Relaxed structures from a DFT study of EtOH adsorbed on Ru(0001), with a quarter layer of O in hcp hollows (2×2)

They can include metastable forms and reference structures, such as a clean host or a free molecule. Learned potentials proposed many of the starting structures, and made any amorphous part.

A slab (C2H6O5Ru64), relaxed in r2SCAN+rVV10 with the first 32 atoms held:
77
Lattice="10.788 0 0 -5.394 9.3427 0 0 0 28" pbc="T T F"
Ru 0 1.557 5
Ru 2.697 1.557 5
Ru 5.394 1.557 5
Ru 8.091 1.557 5
Ru -1.349 3.893 5
Ru 1.349 3.893 5
Ru 4.045 3.893 5
Ru 6.743 3.893 5
Ru -2.697 6.229 5
Ru 0 6.229 5
Ru 2.697 6.229 5
Ru 5.394 6.229 5
Ru -4.045 8.564 5
Ru -1.349 8.564 5
Ru 1.349 8.564 5
Ru 4.045 8.564 5
Ru 1.349 0.779 7.126
Ru 4.045 0.779 7.126
Ru 6.743 0.779 7.126
Ru 9.44 0.779 7.126
Ru 0 3.114 7.126
Ru 2.697 3.114 7.126
Ru 5.394 3.114 7.126
Ru 8.091 3.114 7.126
Ru -1.349 5.45 7.126
Ru 1.349 5.45 7.126
Ru 4.045 5.45 7.126
Ru 6.743 5.45 7.126
Ru -2.697 7.786 7.126
Ru 0 7.786 7.126
Ru 2.697 7.786 7.126
Ru 5.394 7.786 7.126
Ru 0.006 1.553 9.214
Ru 5.402 1.553 9.216
Ru -2.691 6.224 9.212
Ru 2.704 6.226 9.215
Ru 2.705 1.533 9.269
Ru 8.099 1.528 9.273
Ru -1.323 3.905 9.27
Ru 1.329 3.908 9.271
Ru 4.068 3.901 9.276
Ru 6.717 3.906 9.27
Ru 0.004 6.2 9.271
Ru 5.398 6.198 9.272
Ru -4.018 8.57 9.267
Ru -1.373 8.578 9.27
Ru 1.379 8.576 9.274
Ru 4.021 8.581 9.269
Ru 1.426 0.714 11.341
Ru 2.684 3.11 11.308
Ru 8.091 3.113 11.267
Ru -0.012 3.205 11.347
Ru 0.002 7.787 11.267
Ru 5.392 7.786 11.265
Ru 3.975 0.721 11.353
Ru 6.832 0.731 11.367
Ru 9.375 0.742 11.373
Ru 5.403 3.203 11.358
Ru -1.264 5.401 11.362
Ru 1.269 5.42 11.352
Ru 4.134 5.41 11.357
Ru 6.667 5.407 11.363
Ru -2.699 7.871 11.36
Ru 2.7 7.88 11.366
O 0.045 1.572 12.524
O 5.394 1.555 12.487
O -2.689 6.225 12.496
O 2.704 6.229 12.496
O 2.562 2.839 13.495
H 1.726 2.383 13.684
H 3.583 4.471 14.149
H 1.147 5.032 14.282
C 2.867 3.767 14.571
C 1.626 4.457 15.076
H 3.362 3.189 15.356
H 0.906 3.735 15.47
H 1.889 5.144 15.883

A slab (C2H6O5Ru64), relaxed in r2SCAN+rVV10 with the first 32 atoms held:
77
Lattice="10.788 0 0 -5.394 9.3427 0 0 0 28" pbc="T T F"
Ru 0 1.557 5
Ru 2.697 1.557 5
Ru 5.394 1.557 5
Ru 8.091 1.557 5
Ru -1.349 3.893 5
Ru 1.349 3.893 5
Ru 4.045 3.893 5
Ru 6.743 3.893 5
Ru -2.697 6.229 5
Ru 0 6.229 5
Ru 2.697 6.229 5
Ru 5.394 6.229 5
Ru -4.045 8.564 5
Ru -1.349 8.564 5
Ru 1.349 8.564 5
Ru 4.045 8.564 5
Ru 1.349 0.779 7.126
Ru 4.045 0.779 7.126
Ru 6.743 0.779 7.126
Ru 9.44 0.779 7.126
Ru 0 3.114 7.126
Ru 2.697 3.114 7.126
Ru 5.394 3.114 7.126
Ru 8.091 3.114 7.126
Ru -1.349 5.45 7.126
Ru 1.349 5.45 7.126
Ru 4.045 5.45 7.126
Ru 6.743 5.45 7.126
Ru -2.697 7.786 7.126
Ru 0 7.786 7.126
Ru 2.697 7.786 7.126
Ru 5.394 7.786 7.126
Ru 0.005 1.553 9.213
Ru 5.401 1.553 9.216
Ru -2.691 6.224 9.211
Ru 2.704 6.226 9.216
Ru 2.705 1.534 9.27
Ru 8.099 1.527 9.273
Ru -1.324 3.906 9.269
Ru 1.331 3.908 9.272
Ru 4.067 3.9 9.278
Ru 6.717 3.906 9.268
Ru 0.005 6.2 9.272
Ru 5.398 6.199 9.27
Ru -4.018 8.569 9.266
Ru -1.373 8.578 9.27
Ru 1.378 8.577 9.273
Ru 4.021 8.582 9.268
Ru 1.426 0.713 11.338
Ru 2.683 3.109 11.316
Ru 8.09 3.113 11.266
Ru -0.014 3.206 11.345
Ru 0.002 7.787 11.267
Ru 5.392 7.786 11.264
Ru 3.974 0.721 11.355
Ru 6.832 0.731 11.367
Ru 9.375 0.742 11.372
Ru 5.404 3.202 11.355
Ru -1.266 5.401 11.363
Ru 1.267 5.419 11.354
Ru 4.132 5.412 11.357
Ru 6.666 5.406 11.36
Ru -2.699 7.871 11.36
Ru 2.7 7.881 11.365
O 0.047 1.574 12.526
O 5.394 1.554 12.487
O -2.691 6.225 12.495
O 2.702 6.232 12.495
O 2.476 2.81 13.519
H 1.603 2.386 13.578
H 4.548 4.466 13.996
H 2.077 4.712 14.28
C 2.59 3.797 14.587
C 4.046 4.042 14.871
H 4.553 3.116 15.142
H 2.082 3.374 15.456
H 4.143 4.758 15.689

A slab (C2H6O5Ru64), relaxed in r2SCAN+rVV10 with the first 32 atoms held:
77
Lattice="10.788 0 0 -5.394 9.3427 0 0 0 28" pbc="T T F"
Ru 0 1.557 5
Ru 2.697 1.557 5
Ru 5.394 1.557 5
Ru 8.091 1.557 5
Ru -1.349 3.893 5
Ru 1.349 3.893 5
Ru 4.045 3.893 5
Ru 6.743 3.893 5
Ru -2.697 6.229 5
Ru 0 6.229 5
Ru 2.697 6.229 5
Ru 5.394 6.229 5
Ru -4.045 8.564 5
Ru -1.349 8.564 5
Ru 1.349 8.564 5
Ru 4.045 8.564 5
Ru 1.349 0.779 7.126
Ru 4.045 0.779 7.126
Ru 6.743 0.779 7.126
Ru 9.44 0.779 7.126
Ru 0 3.114 7.126
Ru 2.697 3.114 7.126
Ru 5.394 3.114 7.126
Ru 8.091 3.114 7.126
Ru -1.349 5.45 7.126
Ru 1.349 5.45 7.126
Ru 4.045 5.45 7.126
Ru 6.743 5.45 7.126
Ru -2.697 7.786 7.126
Ru 0 7.786 7.126
Ru 2.697 7.786 7.126
Ru 5.394 7.786 7.126
Ru 0.007 1.553 9.216
Ru 5.403 1.552 9.215
Ru -2.69 6.226 9.212
Ru 2.704 6.226 9.214
Ru 2.702 1.533 9.276
Ru 8.097 1.525 9.274
Ru -1.322 3.904 9.273
Ru 1.326 3.903 9.265
Ru 4.072 3.898 9.273
Ru 6.718 3.908 9.269
Ru 0 6.201 9.267
Ru 5.401 6.201 9.271
Ru -4.018 8.576 9.274
Ru -1.374 8.581 9.269
Ru 1.379 8.573 9.272
Ru 4.02 8.577 9.27
Ru 2.696 3.128 11.305
Ru 8.089 3.112 11.267
Ru 1.264 5.42 11.339
Ru 4.14 5.41 11.349
Ru 0.001 7.788 11.265
Ru 5.392 7.786 11.267
Ru 1.43 0.722 11.359
Ru 3.977 0.728 11.356
Ru 6.832 0.724 11.365
Ru 9.364 0.731 11.366
Ru -0.014 3.203 11.354
Ru 5.409 3.201 11.354
Ru -1.264 5.403 11.361
Ru 6.668 5.409 11.362
Ru -2.697 7.873 11.363
Ru 2.697 7.86 11.372
O 0.012 1.558 12.489
O 5.407 1.553 12.493
O -2.69 6.224 12.496
O 2.702 6.181 12.525
O 2.518 3.37 13.489
H 2.623 4.32 13.664
H 3.055 1.565 14.228
H 4.3 2.808 14.413
C 3.229 2.607 14.5
H 1.618 2.718 15.92
C 2.684 2.938 15.866
H 2.84 3.992 16.107
H 3.203 2.344 16.621

A slab (C2H6O5Ru64), relaxed in r2SCAN+rVV10 with the first 32 atoms held:
77
Lattice="10.788 0 0 -5.394 9.3427 0 0 0 28" pbc="T T F"
Ru 0 1.557 5
Ru 2.697 1.557 5
Ru 5.394 1.557 5
Ru 8.091 1.557 5
Ru -1.349 3.893 5
Ru 1.349 3.893 5
Ru 4.045 3.893 5
Ru 6.743 3.893 5
Ru -2.697 6.229 5
Ru 0 6.229 5
Ru 2.697 6.229 5
Ru 5.394 6.229 5
Ru -4.045 8.564 5
Ru -1.349 8.564 5
Ru 1.349 8.564 5
Ru 4.045 8.564 5
Ru 1.349 0.779 7.126
Ru 4.045 0.779 7.126
Ru 6.743 0.779 7.126
Ru 9.44 0.779 7.126
Ru 0 3.114 7.126
Ru 2.697 3.114 7.126
Ru 5.394 3.114 7.126
Ru 8.091 3.114 7.126
Ru -1.349 5.45 7.126
Ru 1.349 5.45 7.126
Ru 4.045 5.45 7.126
Ru 6.743 5.45 7.126
Ru -2.697 7.786 7.126
Ru 0 7.786 7.126
Ru 2.697 7.786 7.126
Ru 5.394 7.786 7.126
Ru 0.006 1.553 9.213
Ru 5.402 1.553 9.215
Ru -2.691 6.224 9.212
Ru 2.704 6.226 9.215
Ru 2.704 1.532 9.268
Ru 8.098 1.528 9.273
Ru -1.323 3.905 9.27
Ru 1.329 3.909 9.27
Ru 4.069 3.902 9.276
Ru 6.716 3.906 9.27
Ru 0.005 6.199 9.272
Ru 5.398 6.198 9.272
Ru -4.018 8.57 9.268
Ru -1.373 8.578 9.27
Ru 1.378 8.577 9.274
Ru 4.021 8.582 9.269
Ru 1.426 0.714 11.341
Ru 2.684 3.107 11.305
Ru 8.091 3.113 11.267
Ru -0.012 3.205 11.347
Ru 0.002 7.787 11.267
Ru 5.392 7.786 11.265
Ru 3.974 0.721 11.353
Ru 6.831 0.732 11.367
Ru 9.375 0.742 11.373
Ru 5.403 3.203 11.357
Ru -1.266 5.401 11.363
Ru 1.268 5.419 11.354
Ru 4.133 5.411 11.358
Ru 6.666 5.406 11.363
Ru -2.699 7.872 11.361
Ru 2.699 7.88 11.365
O 0.045 1.573 12.525
O 5.393 1.556 12.489
O -2.69 6.225 12.496
O 2.701 6.231 12.494
O 2.557 2.833 13.489
H 1.681 2.449 13.66
H 3.841 4.21 14.236
H 2.137 4.65 14.417
C 2.854 3.83 14.503
H 3.567 2.377 15.919
C 2.841 3.188 15.867
H 1.852 2.791 16.106
H 3.093 3.932 16.625

A slab (C2H6O5Ru64), relaxed in rev-vdW-DF2 with the first 32 atoms held:
77
Lattice="10.8452 0 0 -5.4226 9.3922 0 0 0 28.1484" pbc="T T F"
Ru 0 1.565 5.027
Ru 2.711 1.565 5.027
Ru 5.423 1.565 5.027
Ru 8.134 1.565 5.027
Ru -1.356 3.914 5.027
Ru 1.356 3.914 5.027
Ru 4.066 3.914 5.027
Ru 6.779 3.914 5.027
Ru -2.711 6.262 5.027
Ru 0 6.262 5.027
Ru 2.711 6.262 5.027
Ru 5.423 6.262 5.027
Ru -4.066 8.609 5.027
Ru -1.356 8.609 5.027
Ru 1.356 8.609 5.027
Ru 4.066 8.609 5.027
Ru 1.356 0.783 7.164
Ru 4.066 0.783 7.164
Ru 6.779 0.783 7.164
Ru 9.49 0.783 7.164
Ru 0 3.131 7.164
Ru 2.711 3.131 7.164
Ru 5.423 3.131 7.164
Ru 8.134 3.131 7.164
Ru -1.356 5.479 7.164
Ru 1.356 5.479 7.164
Ru 4.066 5.479 7.164
Ru 6.779 5.479 7.164
Ru -2.711 7.827 7.164
Ru 0 7.827 7.164
Ru 2.711 7.827 7.164
Ru 5.423 7.827 7.164
Ru 2.718 1.544 9.317
Ru 8.141 1.538 9.32
Ru 0.005 1.561 9.264
Ru 5.43 1.561 9.266
Ru -1.332 3.925 9.316
Ru 1.338 3.927 9.319
Ru 4.088 3.921 9.325
Ru 6.753 3.926 9.317
Ru 0.003 6.235 9.318
Ru 5.425 6.233 9.318
Ru -2.706 6.258 9.263
Ru 2.718 6.26 9.265
Ru -4.041 8.616 9.314
Ru -1.379 8.623 9.316
Ru 1.383 8.622 9.32
Ru 4.045 8.626 9.316
Ru 8.134 3.13 11.329
Ru 0.002 7.829 11.328
Ru 5.421 7.828 11.327
Ru 1.431 0.719 11.4
Ru 3.998 0.726 11.412
Ru 6.866 0.736 11.426
Ru 9.427 0.748 11.432
Ru 2.697 3.129 11.374
Ru -0.015 3.219 11.405
Ru 5.432 3.218 11.417
Ru -1.273 5.431 11.421
Ru 4.154 5.441 11.416
Ru 6.705 5.438 11.422
Ru 1.277 5.452 11.411
Ru -2.714 7.91 11.419
Ru 2.713 7.919 11.425
O 0.046 1.581 12.592
O 5.423 1.564 12.553
O -2.703 6.258 12.563
O 2.718 6.262 12.562
O 2.568 2.857 13.575
H 1.726 2.386 13.756
H 3.563 4.515 14.244
H 1.105 5.036 14.389
C 2.856 3.788 14.663
C 1.601 4.455 15.18
H 3.367 3.209 15.448
H 0.888 3.713 15.574
H 1.858 5.142 16

A slab (C2H6O5Ru64), relaxed in vdW-DF2 with the first 32 atoms held:
77
Lattice="11.1785 0 0 -5.5893 9.6809 0 0 0 29.0136" pbc="T T F"
Ru 0 1.613 5.181
Ru 2.795 1.613 5.181
Ru 5.589 1.613 5.181
Ru 8.384 1.613 5.181
Ru -1.398 4.034 5.181
Ru 1.398 4.034 5.181
Ru 4.191 4.034 5.181
Ru 6.987 4.034 5.181
Ru -2.795 6.455 5.181
Ru 0 6.455 5.181
Ru 2.795 6.455 5.181
Ru 5.589 6.455 5.181
Ru -4.191 8.874 5.181
Ru -1.398 8.874 5.181
Ru 1.398 8.874 5.181
Ru 4.191 8.874 5.181
Ru 1.398 0.807 7.384
Ru 4.191 0.807 7.384
Ru 6.987 0.807 7.384
Ru 9.782 0.807 7.384
Ru 0 3.227 7.384
Ru 2.795 3.227 7.384
Ru 5.589 3.227 7.384
Ru 8.384 3.227 7.384
Ru -1.398 5.647 7.384
Ru 1.398 5.647 7.384
Ru 4.191 5.647 7.384
Ru 6.987 5.647 7.384
Ru -2.795 8.068 7.384
Ru 0 8.068 7.384
Ru 2.795 8.068 7.384
Ru 5.589 8.068 7.384
Ru 0.005 1.609 9.542
Ru 5.596 1.61 9.543
Ru -2.79 6.45 9.539
Ru 2.801 6.452 9.542
Ru 2.801 1.588 9.609
Ru 8.391 1.58 9.61
Ru -1.369 4.049 9.606
Ru 1.375 4.05 9.608
Ru 4.216 4.043 9.616
Ru 6.956 4.05 9.605
Ru 0.003 6.422 9.607
Ru 5.592 6.42 9.608
Ru -4.161 8.884 9.605
Ru -1.426 8.891 9.605
Ru 1.431 8.889 9.61
Ru 4.164 8.893 9.605
Ru 2.781 3.224 11.715
Ru 8.383 3.226 11.668
Ru 0.002 8.07 11.668
Ru 5.586 8.069 11.667
Ru 1.488 0.734 11.758
Ru 4.11 0.74 11.768
Ru 7.09 0.752 11.783
Ru 9.703 0.763 11.789
Ru -0.016 3.333 11.76
Ru 5.601 3.33 11.77
Ru -1.303 5.592 11.777
Ru 1.301 5.612 11.764
Ru 4.295 5.601 11.771
Ru 6.9 5.599 11.777
Ru -2.797 8.165 11.775
Ru 2.797 8.174 11.782
O 0.044 1.63 12.93
O 5.59 1.612 12.897
O -2.787 6.45 12.908
O 2.801 6.448 12.905
O 2.641 2.979 14.018
H 1.791 2.57 14.267
H 3.986 4.358 14.716
H 1.732 5.4 15.038
C 3.171 3.782 15.149
C 2.102 4.677 15.765
H 3.582 3.075 15.873
H 1.264 4.085 16.143
H 2.532 5.225 16.607
